Relaxed structures from a DFT study of Ce in place of Zr at the 180° domain wall on (010) in polar orthorhombic (Pca21) ZrO2

They can include metastable forms and reference structures, such as a clean host or a free molecule. Learned potentials proposed many of the starting structures, and made any amorphous part.

The defect with the wall at one place (CeO176Zr87), relaxed in r2SCAN+rVV10:
264
Lattice="5.0826 5.2714 0 -5.0826 5.2714 0 0.0003 -0.0006 55.8337" pbc="T T T"
O -1.296 1.558 0.066
O -3.838 6.34 0.068
O 1.244 6.34 0.068
O -1.296 6.83 0.066
Zr 0.008 2.652 1.256
Zr -2.529 5.252 1.257
Zr 2.554 5.252 1.257
Zr 0.007 7.923 1.256
O 1.266 1.637 2.535
O -1.273 3.673 2.534
O -3.815 4.239 2.534
O 1.268 4.239 2.534
O -1.275 6.275 2.532
O 3.808 6.275 2.532
O 1.266 6.908 2.535
O -1.273 8.945 2.534
Zr -2.561 2.66 3.808
Zr 2.522 2.659 3.808
Zr -0.015 5.26 3.808
Zr 5.068 5.26 3.808
O -1.252 1.572 4.998
O -3.794 6.353 5.001
O 1.289 6.353 5.001
O -1.252 6.843 4.998
O 1.37 3.757 5.146
O -1.171 4.169 5.148
O 3.912 4.169 5.148
O 1.37 9.028 5.146
Zr 0.075 2.537 6.285
Zr -2.464 5.392 6.285
Zr 2.618 5.392 6.285
Zr 0.075 7.808 6.285
O -0.729 0.76 7.318
O 1.813 1.901 7.318
O -0.729 6.032 7.318
O 1.813 7.173 7.317
O -0.778 3.411 7.908
O -3.319 4.523 7.908
O 1.763 4.523 7.908
O -0.778 8.682 7.908
Zr -2.526 2.795 8.965
Zr 2.557 2.795 8.965
Zr 0.016 5.139 8.966
Zr 0.016 10.411 8.966
O -1.237 1.45 9.974
O -3.778 6.487 9.974
O 1.304 6.487 9.974
O -1.237 6.721 9.974
O 1.304 3.858 10.329
O -1.237 4.078 10.329
O 3.846 4.078 10.329
O 1.305 9.13 10.329
Zr 0.028 2.495 11.336
Zr -2.513 5.443 11.335
Zr 2.57 5.443 11.335
Zr 0.028 7.766 11.336
O -0.685 0.719 12.335
O 1.857 1.949 12.335
O -0.685 5.99 12.335
O 1.857 7.221 12.335
O -0.689 3.357 13.032
O -3.231 4.584 13.032
O 1.852 4.584 13.032
O -0.689 8.628 13.032
Zr -2.52 2.814 14.033
Zr 2.562 2.814 14.033
Zr 0.022 5.129 14.034
Zr 0.022 10.401 14.034
O -1.242 1.435 15.023
O -3.783 6.509 15.023
O 1.3 6.509 15.023
O -1.241 6.707 15.023
O 1.3 3.874 15.403
O -1.241 4.071 15.403
O 3.841 4.071 15.403
O 1.3 9.145 15.403
Zr 0.022 2.495 16.391
Zr -2.519 5.452 16.391
Zr 2.563 5.451 16.391
Zr 0.022 7.767 16.391
O -0.688 0.724 17.392
O 1.854 1.952 17.393
O -0.689 5.996 17.394
O 1.853 7.223 17.394
O -0.681 3.36 18.091
O -3.224 4.591 18.091
O 1.86 4.59 18.092
O -0.681 8.631 18.091
Zr -2.511 2.815 19.089
Zr 2.572 2.814 19.089
Zr 0.032 5.137 19.09
Zr 0.031 10.409 19.089
O -1.235 1.45 20.092
O -3.776 6.503 20.096
O 1.307 6.503 20.1
O -1.233 6.723 20.098
O 1.309 3.86 20.454
O -1.234 4.094 20.451
O 3.849 4.092 20.45
O 1.308 9.131 20.453
Zr 0.019 2.511 21.458
Zr -2.522 5.442 21.459
Zr 2.564 5.439 21.459
Zr 0.019 7.786 21.459
O 1.771 1.906 22.516
O -0.772 6.06 22.521
O 4.32 6.052 22.502
O 1.767 7.168 22.521
O -0.725 3.418 23.103
O -3.259 4.556 23.108
O 1.822 4.557 23.117
O -0.727 8.681 23.109
Zr -2.463 2.772 24.135
Zr 2.627 2.766 24.142
Zr 0.079 5.177 24.138
Zr 0.074 10.455 24.146
O -1.141 1.545 25.226
O -3.697 6.404 25.282
O 1.37 6.41 25.306
O -1.16 6.802 25.281
O 1.288 3.73 25.42
O -1.244 4.201 25.447
O 3.829 4.211 25.439
O 1.273 8.999 25.401
Zr -0.016 2.634 26.614
Zr -2.527 5.329 26.607
Zr 2.507 5.287 26.612
Zr 0.014 7.887 26.628
O 3.743 6.425 27.814
O 1.287 1.607 27.887
O -3.682 4.175 27.867
O 1.328 4.273 27.917
O -1.284 6.321 27.907
O -1.239 8.92 27.913
O -1.16 3.677 27.966
O 1.219 6.856 27.96
Ce 0.009 0.028 29.193
Zr -2.508 2.645 29.155
Zr 0.02 5.287 29.198
Zr -2.511 7.892 29.222
O 1.214 3.722 30.369
O 3.724 4.106 30.443
O -1.297 4.185 30.411
O 1.274 8.952 30.418
O -1.36 1.514 30.532
O -1.316 6.763 30.507
O 1.187 6.366 30.573
O -3.826 6.47 30.633
Zr -0.066 2.736 31.691
Zr -2.599 5.131 31.711
Zr 2.436 5.137 31.709
Zr -0.069 7.976 31.697
O -1.815 3.352 32.734
O 0.721 4.498 32.733
O -1.814 8.612 32.746
O 0.718 9.783 32.712
O -1.759 6.008 33.326
O 3.307 6 33.325
O 0.777 7.119 33.33
O 0.75 1.866 33.35
Zr -0.019 0.123 34.375
Zr -0.016 5.398 34.396
Zr -2.565 7.739 34.387
Zr 2.53 7.736 34.384
O 1.235 3.82 35.394
O -1.305 4.047 35.392
O 3.776 4.048 35.395
O 1.236 9.087 35.383
O -1.305 1.402 35.747
O -1.304 6.673 35.747
O -3.848 6.454 35.753
O 1.237 6.46 35.752
Zr -0.03 2.768 36.754
Zr -2.572 5.092 36.754
Zr 2.514 5.092 36.756
Zr -0.029 8.045 36.751
O -1.861 3.313 37.751
O 0.681 4.547 37.753
O -1.86 8.586 37.752
O 0.681 9.818 37.752
O 0.686 1.911 38.453
O -1.856 5.952 38.452
O 3.229 5.953 38.453
O 0.686 7.183 38.451
Zr -0.021 0.141 39.453
Zr -0.022 5.412 39.451
Zr -2.563 7.726 39.453
Zr 2.519 7.726 39.452
O 1.242 3.837 40.439
O -1.3 4.031 40.438
O 3.782 4.031 40.439
O 1.241 9.109 40.439
O -1.3 1.395 40.823
O -3.842 6.474 40.824
O 1.241 6.474 40.823
O -1.3 6.666 40.823
Zr -0.023 2.779 41.808
Zr -2.564 5.091 41.809
Zr 2.518 5.091 41.809
Zr -0.023 8.051 41.808
O -1.864 3.316 42.804
O 0.676 4.556 42.804
O -1.864 8.587 42.804
O 0.677 9.828 42.804
O 0.676 1.922 43.515
O -1.865 5.952 43.515
O 3.217 5.952 43.515
O 0.676 7.193 43.515
Zr -0.024 0.146 44.508
Zr -0.023 5.418 44.508
Zr -2.565 7.729 44.509
Zr 2.517 7.729 44.509
O 1.241 3.842 45.496
O -1.301 4.035 45.495
O 3.782 4.035 45.495
O 1.241 9.114 45.495
O -1.301 1.4 45.88
O -3.843 6.477 45.88
O 1.24 6.477 45.88
O -1.301 6.672 45.88
Zr -0.023 2.783 46.864
Zr -2.564 5.097 46.865
Zr 2.519 5.097 46.865
Zr -0.023 8.054 46.864
O -1.855 3.326 47.867
O 0.686 4.555 47.867
O -1.855 8.598 47.867
O 0.686 9.826 47.867
O 0.679 1.922 48.566
O -1.862 5.961 48.566
O 3.22 5.961 48.566
O 0.679 7.193 48.566
Zr -0.032 0.145 49.563
Zr -0.032 5.416 49.563
Zr -2.574 7.739 49.563
Zr 2.509 7.739 49.563
O 1.234 3.833 50.571
O -1.308 4.053 50.571
O 3.775 4.053 50.571
O 1.234 9.104 50.571
O -1.309 1.425 50.926
O -3.851 6.461 50.926
O 1.232 6.461 50.926
O -1.309 6.696 50.926
Zr -0.02 2.772 51.933
Zr -2.561 5.116 51.934
Zr 2.522 5.116 51.934
Zr -0.02 8.043 51.933
O -1.766 3.389 52.993
O -4.308 4.5 52.993
O 0.775 4.5 52.993
O -1.766 8.66 52.993
O 0.724 1.879 53.582
O -1.818 6.01 53.583
O 3.265 6.01 53.583
O 0.724 7.151 53.582
Zr -0.081 0.103 54.614
Zr -0.08 5.374 54.614
Zr -2.624 7.791 54.613
Zr 2.458 7.791 54.613
O 1.167 3.742 55.753
O -1.374 4.154 55.755
O 3.708 4.154 55.755
O 1.167 9.014 55.753

The defect with the wall at one place (CeO176Zr87), relaxed in r2SCAN+rVV10:
264
Lattice="5.0826 5.2714 0 -5.0826 5.2714 0 0.0003 -0.0006 55.8337" pbc="T T T"
O -1.332 1.566 0.075
O -3.873 6.348 0.074
O 1.21 6.348 0.074
O -1.332 6.837 0.075
Zr -0.026 2.657 1.263
Zr -2.569 5.255 1.263
Zr 2.514 5.255 1.263
Zr -0.026 7.929 1.263
O 1.226 1.636 2.541
O -1.312 3.671 2.54
O -3.853 4.238 2.541
O 1.23 4.238 2.541
O -1.316 6.274 2.542
O 3.767 6.274 2.542
O 1.226 6.907 2.541
O -1.312 8.943 2.54
Zr 2.484 2.654 3.814
Zr -0.058 5.254 3.814
Zr 5.024 5.254 3.814
Zr 2.484 7.925 3.814
O -1.295 1.562 5.007
O -3.836 6.344 5.006
O 1.246 6.344 5.006
O -1.295 6.833 5.007
O 1.328 3.747 5.154
O -1.213 4.159 5.154
O 3.87 4.159 5.154
O 1.328 9.018 5.154
Zr 0.033 2.525 6.291
Zr -2.509 5.38 6.291
Zr 2.573 5.38 6.291
Zr 0.033 7.797 6.291
O 1.768 1.886 7.324
O -0.773 6.018 7.324
O 4.309 6.018 7.324
O 1.768 7.158 7.324
O -0.824 3.395 7.914
O -3.365 4.508 7.914
O 1.717 4.508 7.914
O -0.824 8.667 7.914
Zr -2.573 2.78 8.971
Zr 2.51 2.78 8.971
Zr -0.032 5.123 8.971
Zr -0.032 10.395 8.971
O -1.285 1.432 9.979
O -3.827 6.471 9.98
O 1.256 6.471 9.98
O -1.286 6.704 9.979
O 1.256 3.842 10.335
O -1.285 4.061 10.335
O 3.797 4.061 10.335
O 1.256 9.113 10.335
Zr -0.021 2.477 11.34
Zr -2.563 5.426 11.34
Zr 2.52 5.426 11.34
Zr -0.021 7.748 11.34
O 1.808 1.931 12.339
O -0.733 5.971 12.339
O 4.349 5.971 12.339
O 1.808 7.203 12.339
O -0.74 3.336 13.038
O -3.281 4.566 13.038
O 1.801 4.566 13.038
O -0.74 8.607 13.038
Zr -2.574 2.794 14.038
Zr 2.508 2.794 14.038
Zr -0.033 5.107 14.038
Zr -0.033 10.379 14.038
O -1.297 1.411 15.024
O -3.839 6.49 15.024
O 1.244 6.49 15.025
O -1.297 6.683 15.025
O 1.245 3.854 15.409
O -1.296 4.047 15.409
O 3.786 4.047 15.409
O 1.245 9.126 15.409
Zr -0.034 2.471 16.393
Zr -2.575 5.43 16.393
Zr 2.507 5.43 16.393
Zr -0.034 7.742 16.393
O 1.807 1.934 17.389
O -0.735 5.966 17.39
O 4.349 5.966 17.388
O 1.807 7.206 17.389
O -0.735 3.329 18.1
O -3.276 4.571 18.1
O 1.806 4.571 18.1
O -0.734 8.601 18.1
Zr -2.578 2.796 19.093
Zr 2.505 2.794 19.093
Zr -0.037 5.106 19.093
Zr -0.036 10.377 19.092
O -1.302 1.41 20.077
O -3.843 6.49 20.08
O 1.239 6.49 20.079
O -1.303 6.682 20.081
O 1.241 3.852 20.464
O -1.302 4.048 20.463
O 3.781 4.047 20.462
O 1.24 9.125 20.466
Zr -0.041 2.469 21.447
Zr 2.503 5.429 21.447
Zr -0.04 7.744 21.447
Zr -2.583 5.427 21.451
O 4.336 5.968 22.446
O 1.791 7.2 22.449
O 1.787 1.926 22.456
O -0.751 5.975 22.453
O -0.75 3.337 23.142
O 1.793 4.566 23.147
O -0.742 8.608 23.148
O -3.28 4.574 23.158
Zr -2.578 2.785 24.146
Zr 2.515 2.791 24.144
Zr -0.035 5.101 24.137
Zr -0.034 10.388 24.154
O -1.301 1.424 25.13
O -3.841 6.482 25.188
O 1.233 6.472 25.151
O -1.304 6.687 25.154
O 1.244 3.816 25.506
O -1.291 4.053 25.516
O 3.78 4.074 25.5
O 1.242 9.098 25.513
Zr -0.053 2.487 26.525
Zr -2.562 5.41 26.508
Zr 2.459 5.404 26.513
Zr -0.044 7.741 26.523
O 4.11 6.112 27.548
O -0.853 6.009 27.574
O 1.629 7.085 27.633
O 1.594 1.732 27.716
O -3.205 4.391 28.13
O -0.853 8.64 28.12
O -0.729 3.349 28.217
O 1.754 4.462 28.156
Zr -2.473 2.693 29.225
Ce -4.966 5.231 29.181
Zr 0.053 5.168 29.218
Zr 2.575 2.744 29.257
O -1.123 6.8 30.321
O 1.392 6.36 30.354
O -1.194 1.554 30.472
O 1.245 3.738 30.512
O -1.266 4.209 30.517
O -3.648 6.464 30.511
O 1.315 8.953 30.544
O 3.775 4.14 30.563
Zr 2.52 5.306 31.729
Zr -0.047 7.893 31.718
Zr 0.005 2.651 31.763
Zr -2.53 5.245 31.764
O -1.294 3.66 33.008
O -3.826 4.279 33.013
O 1.249 4.274 32.993
O -1.279 6.327 32.991
O 3.776 6.312 33.047
O 1.251 6.88 32.997
O -1.267 8.917 33.035
O 1.223 1.615 33.091
Zr 0.005 0.038 34.299
Zr 0.003 5.302 34.288
Zr -2.534 7.907 34.299
Zr 2.534 7.885 34.288
O 1.235 3.729 35.473
O -1.303 4.206 35.475
O 3.779 4.213 35.497
O 1.236 8.99 35.482
O -1.39 1.538 35.64
O 1.161 6.396 35.616
O -1.378 6.798 35.617
O -3.934 6.393 35.672
Zr -0.086 2.754 36.767
Zr -2.631 5.16 36.77
Zr 2.448 5.176 36.771
Zr -0.095 8.031 36.769
O -1.829 3.386 37.801
O 3.246 3.386 37.799
O 0.708 4.535 37.796
O 0.713 9.798 37.809
O 0.747 1.889 38.407
O -1.785 6.04 38.392
O 3.297 6.035 38.4
O 0.761 7.15 38.386
Zr -0.036 5.424 39.448
Zr 2.507 7.768 39.449
Zr -0.034 0.154 39.453
Zr -2.579 7.768 39.45
O 1.217 3.845 40.458
O -1.324 4.077 40.458
O 3.758 4.076 40.458
O 1.217 9.114 40.46
O -1.325 1.434 40.817
O -3.865 6.487 40.819
O 1.216 6.487 40.812
O -1.325 6.704 40.812
Zr -0.049 2.799 41.819
Zr -2.59 5.12 41.819
Zr 2.492 5.122 41.818
Zr -0.05 8.07 41.819
O -1.879 3.344 42.82
O 3.202 3.344 42.818
O 0.662 4.576 42.819
O 0.662 9.846 42.82
O 0.664 1.938 43.518
O -1.876 5.982 43.517
O 3.206 5.981 43.518
O 0.666 7.209 43.517
Zr -0.045 0.166 44.517
Zr -0.045 5.437 44.517
Zr -2.587 7.753 44.517
Zr 2.496 7.753 44.517
O 1.217 3.861 45.506
O -1.324 4.058 45.507
O 3.759 4.057 45.506
O 1.217 9.132 45.506
O -1.325 1.422 45.888
O -3.866 6.496 45.888
O 1.216 6.496 45.888
O -1.325 6.693 45.887
Zr -0.047 2.801 46.874
Zr -2.588 5.116 46.874
Zr 2.494 5.116 46.874
Zr -0.047 8.073 46.874
O -1.879 3.345 47.877
O 3.203 3.345 47.877
O 0.662 4.572 47.877
O 0.662 9.844 47.877
O 0.654 1.938 48.575
O -1.887 5.979 48.575
O 3.195 5.978 48.575
O 0.654 7.21 48.575
Zr -0.059 0.161 49.572
Zr -0.059 5.432 49.572
Zr -2.601 7.755 49.571
Zr 2.482 7.755 49.571
O 1.206 3.848 50.58
O -1.336 4.068 50.58
O 3.747 4.068 50.58
O 1.206 9.12 50.58
O -1.338 1.439 50.935
O -3.879 6.477 50.935
O 1.203 6.477 50.935
O -1.338 6.711 50.935
Zr -0.049 2.786 51.941
Zr -2.591 5.129 51.941
Zr 2.492 5.129 51.941
Zr -0.049 8.057 51.941
O -1.797 3.402 53.001
O -4.338 4.513 53.001
O 0.745 4.513 53.001
O -1.797 8.674 53.001
O 0.69 1.892 53.591
O -1.851 6.023 53.591
O 3.232 6.023 53.591
O 0.69 7.163 53.591
Zr 2.427 2.529 54.621
Zr -0.115 5.384 54.621
Zr 4.967 5.384 54.621
Zr 2.427 7.801 54.621
O 1.133 3.751 55.762
O -1.408 4.162 55.762
O 3.675 4.162 55.762
O 1.133 9.022 55.762

The defect with the wall at one place (CeO176Zr87), relaxed in r2SCAN+rVV10:
264
Lattice="5.0826 5.2714 0 -5.0826 5.2714 0 0.0003 -0.0006 55.8337" pbc="T T T"
O -1.342 1.568 0.076
O -3.883 6.35 0.075
O 1.2 6.35 0.075
O -1.342 6.839 0.076
Zr -0.036 2.659 1.263
Zr -2.579 5.257 1.263
Zr 2.504 5.257 1.263
Zr -0.036 7.931 1.263
O 1.214 1.637 2.542
O -1.322 3.674 2.539
O -3.863 4.239 2.539
O 1.219 4.239 2.539
O -1.327 6.276 2.543
O 3.755 6.276 2.543
O 1.214 6.909 2.542
O -1.322 8.945 2.539
Zr 2.478 2.654 3.814
Zr -0.066 5.257 3.814
Zr 5.017 5.256 3.814
Zr 2.478 7.925 3.814
O -1.3 1.564 5.007
O -3.841 6.345 5.006
O 1.241 6.345 5.006
O -1.3 6.835 5.007
O 1.323 3.748 5.153
O -1.218 4.16 5.152
O 3.864 4.16 5.152
O 1.323 9.019 5.153
Zr 0.029 2.526 6.29
Zr -2.513 5.381 6.29
Zr 2.569 5.381 6.29
Zr 0.029 7.798 6.29
O 1.765 1.887 7.323
O -0.776 6.018 7.323
O 4.306 6.018 7.323
O 1.765 7.159 7.323
O -0.826 3.396 7.913
O -3.367 4.509 7.913
O 1.715 4.509 7.913
O -0.826 8.668 7.913
Zr -2.574 2.78 8.97
Zr 2.509 2.78 8.97
Zr -0.033 5.124 8.97
Zr -0.033 10.396 8.97
O -1.286 1.433 9.978
O -3.827 6.471 9.978
O 1.256 6.471 9.978
O -1.286 6.704 9.978
O 1.256 3.842 10.334
O -1.285 4.061 10.334
O 3.797 4.061 10.334
O 1.256 9.114 10.334
Zr -0.02 2.477 11.338
Zr -2.561 5.426 11.338
Zr 2.521 5.426 11.338
Zr -0.02 7.748 11.338
O 1.811 1.932 12.337
O -0.73 5.971 12.337
O 4.353 5.97 12.337
O 1.811 7.204 12.337
O -0.736 3.336 13.036
O -3.277 4.566 13.037
O 1.805 4.566 13.037
O -0.736 8.607 13.037
Zr -2.57 2.794 14.036
Zr 2.513 2.794 14.036
Zr -0.029 5.108 14.036
Zr -0.029 10.379 14.036
O -1.292 1.411 15.021
O -3.833 6.49 15.021
O 1.249 6.49 15.022
O -1.292 6.682 15.022
O 1.25 3.855 15.407
O -1.291 4.046 15.407
O 3.792 4.046 15.407
O 1.25 9.127 15.407
Zr -0.027 2.47 16.39
Zr -2.568 5.431 16.39
Zr 2.514 5.431 16.39
Zr -0.027 7.742 16.39
O 1.817 1.936 17.384
O -0.725 5.965 17.385
O 4.359 5.964 17.384
O 1.818 7.208 17.384
O -0.724 3.329 18.098
O -3.266 4.572 18.098
O 1.817 4.572 18.098
O -0.724 8.6 18.098
Zr -2.569 2.796 19.09
Zr 2.514 2.795 19.09
Zr -0.027 5.105 19.09
Zr -0.028 10.377 19.089
O -1.293 1.407 20.07
O -3.833 6.492 20.072
O 1.249 6.493 20.073
O -1.292 6.68 20.075
O 1.25 3.857 20.462
O -1.292 4.045 20.462
O 3.791 4.043 20.461
O 1.25 9.129 20.464
Zr -0.028 2.466 21.441
Zr -2.571 5.431 21.444
Zr 2.516 5.432 21.442
Zr -0.027 7.742 21.442
O 1.818 1.938 22.436
O -0.726 5.968 22.44
O 4.366 5.958 22.429
O 1.819 7.208 22.434
O -0.727 3.332 23.144
O -3.261 4.581 23.16
O 1.816 4.572 23.151
O -0.718 8.6 23.153
Zr -2.575 2.797 24.142
Zr 2.52 2.797 24.141
Zr -0.029 5.097 24.133
Zr -0.032 10.383 24.153
O -1.302 1.41 25.09
O -3.833 6.504 25.147
O 1.238 6.494 25.12
O -1.297 6.673 25.134
O 1.254 3.844 25.517
O -1.283 4.033 25.516
O 3.786 4.043 25.508
O 1.253 9.132 25.53
Zr -0.035 2.474 26.494
Zr -2.542 5.433 26.491
Zr 2.477 5.423 26.492
Zr -0.019 7.726 26.501
O 4.267 5.995 27.412
O -0.713 5.938 27.494
O 1.783 7.174 27.534
O 1.721 1.823 27.61
O -3.115 4.485 28.193
O 1.84 4.54 28.218
O -0.777 8.556 28.175
O -0.659 3.278 28.256
Zr -2.509 2.755 29.24
Zr 0.008 5.109 29.229
Ce 0.058 10.44 29.173
Zr 2.534 2.786 29.261
O -1.228 6.687 30.233
O -1.268 1.478 30.343
O 1.299 6.462 30.25
O -3.732 6.534 30.356
O 1.276 3.853 30.606
O -1.239 4.085 30.602
O 1.333 9.078 30.627
O 3.798 4.01 30.658
Zr 2.541 5.415 31.639
Zr -0.001 7.759 31.623
Zr 0.016 2.52 31.67
Zr -2.505 5.404 31.659
O -0.792 6.043 32.696
O 4.28 6.04 32.712
O 1.731 7.131 32.708
O 1.733 1.859 32.75
O -0.77 3.408 33.286
O -3.288 4.515 33.287
O 1.777 4.51 33.275
O -0.736 8.654 33.291
Zr -2.49 2.739 34.322
Zr 2.615 2.751 34.328
Zr 0.066 5.17 34.33
Zr 0.07 10.441 34.317
O -1.185 1.534 35.462
O -3.727 6.384 35.479
O 1.36 6.383 35.464
O -1.179 6.798 35.465
O 1.278 3.715 35.608
O -1.261 4.205 35.612
O 3.823 4.21 35.61
O 1.279 8.979 35.612
Zr -0.03 2.623 36.799
Zr -2.57 5.289 36.804
Zr 2.515 5.291 36.803
Zr -0.03 7.898 36.804
O 1.246 1.605 38.086
O -1.291 3.643 38.077
O -3.834 4.273 38.078
O 1.251 4.275 38.076
O -1.293 6.315 38.08
O 3.791 6.314 38.078
O 1.249 6.876 38.078
O -1.294 8.916 38.074
Zr -0.007 0.026 39.353
Zr 2.532 2.625 39.352
Zr -0.008 5.294 39.35
Zr 2.532 7.897 39.352
O 1.224 3.716 40.543
O -1.317 4.206 40.543
O 3.766 4.206 40.542
O 1.225 8.988 40.543
O -1.399 1.531 40.691
O -3.942 6.391 40.695
O 1.142 6.391 40.69
O -1.4 6.802 40.693
Zr -0.105 2.753 41.828
Zr -2.646 5.168 41.828
Zr 2.436 5.168 41.827
Zr -0.106 8.025 41.827
O -1.842 3.391 42.862
O 3.24 3.391 42.861
O 0.699 4.531 42.861
O 0.699 9.802 42.862
O 0.744 1.881 43.452
O -1.797 6.041 43.451
O 3.286 6.041 43.45
O 0.744 7.152 43.45
Zr -0.051 0.152 44.507
Zr -0.052 5.423 44.507
Zr -2.593 7.77 44.507
Zr 2.49 7.77 44.507
O 1.2 3.842 45.518
O -1.341 4.08 45.518
O 3.741 4.08 45.518
O 1.2 9.113 45.518
O -1.342 1.437 45.87
O -3.883 6.484 45.87
O 1.199 6.484 45.87
O -1.342 6.709 45.87
Zr -0.066 2.798 46.877
Zr -2.607 5.124 46.877
Zr 2.475 5.124 46.877
Zr -0.066 8.069 46.877
O -1.886 3.352 47.885
O 3.197 3.352 47.885
O 0.656 4.57 47.885
O 0.656 9.841 47.885
O 0.653 1.934 48.568
O -1.888 5.988 48.568
O 3.194 5.988 48.568
O 0.653 7.205 48.568
Zr -0.071 0.161 49.572
Zr -0.071 5.433 49.572
Zr -2.612 7.76 49.572
Zr 2.471 7.76 49.572
O 1.193 3.848 50.583
O -1.348 4.072 50.582
O 3.734 4.072 50.582
O 1.193 9.119 50.582
O -1.35 1.443 50.934
O -3.892 6.477 50.934
O 1.191 6.477 50.934
O -1.35 6.715 50.934
Zr -0.062 2.787 51.942
Zr -2.603 5.132 51.942
Zr 2.479 5.132 51.942
Zr -0.062 8.059 51.943
O -1.808 3.405 53.003
O 3.274 3.405 53.003
O -4.35 4.515 53.003
O 0.733 4.515 53.003
O 0.68 1.893 53.591
O -1.861 6.026 53.591
O 3.222 6.026 53.591
O 0.68 7.165 53.591
Zr 2.416 2.531 54.621
Zr -0.126 5.386 54.621
Zr 4.956 5.386 54.621
Zr 2.416 7.803 54.621
O 1.122 3.753 55.762
O -1.419 4.164 55.761
O 3.664 4.164 55.761
O 1.122 9.025 55.762
